Relaxed structures: P213 ZrOS(110) on F-43m BP(110)

1 cell of ZrOS(110) on 3 of BP(110), with [001] along [1-1-2]; the film is strained by −2.9% and −2.9% in the plane and +3.0% along its normal. The learned potential PET-MAD placed the film on the substrate, for up to three pairs of terminations. DFT then relaxed up to 6 Å on each side of the interface, with the rest of the substrate held and the rest of the film rigid, and the same atoms of each slab alone.

The strained slab of P213 ZrOS(110) alone (20 O, 20 S and 20 Zr atoms), relaxed in r2SCAN+rVV10:
60
Lattice="3.201 4.527 0 -6.4021 4.527 0 0 0 33.6" pbc="T T F"
S -1.383 7.042 6.697
S -0.657 0.628 6.886
O -3.85 5.446 7.48
Zr 0.245 5.429 7.636
Zr -3.84 7.325 7.999
O 0.514 3.392 8.093
O -2.413 2.461 8.736
Zr -3.858 4.004 8.783
O -2.537 7.969 9.446
Zr -0.597 2.664 9.638
S -1.478 5.069 9.601
S -4.691 6.148 10.225
S 1.695 5.017 10.876
Zr -2.92 7.69 11.511
S -3.587 3.161 11.561
O -0.508 3.154 11.643
Zr -0.655 5.124 12.211
O -2.549 5.851 12.39
O -5.71 4.686 12.892
Zr -0.639 1.709 13.084
S 1.711 2.81 13.702
Zr -3.843 4.926 13.726
O 0.669 5.694 13.67
S -1.49 3.893 14.357
S -1.498 7.299 15.077
S -0.389 0.902 15.735
Zr 0.258 5.426 15.708
O -3.717 5.408 15.763
Zr -3.846 7.37 16.349
O 0.652 3.587 16.548
O -2.509 2.422 17.051
Zr -3.84 3.973 17.243
O -2.532 7.958 17.829
Zr -0.642 2.663 17.884
S -1.49 5.073 17.861
S -4.691 6.157 18.516
S 1.703 5.035 19.235
O -0.516 3.144 19.922
S -3.59 3.165 19.894
Zr -2.943 7.689 19.867
Zr -0.645 5.107 20.507
O -2.549 5.851 20.707
O -5.71 4.686 21.21
Zr -0.639 1.709 21.402
S 1.7 2.817 22.036
O 0.657 5.716 21.964
Zr -3.853 4.959 22.076
S -1.516 3.884 22.721
S -1.521 7.296 23.379
S -0.422 0.912 23.998
Zr 0.221 5.457 23.972
O -3.733 5.406 24.149
Zr -3.822 7.361 24.809
O 0.656 3.683 24.878
O -2.668 2.203 25.537
Zr -3.898 3.945 25.583
Zr -0.652 2.639 25.959
O -2.467 7.859 26.121
S -1.665 4.73 26.681
S -4.977 6.186 26.924
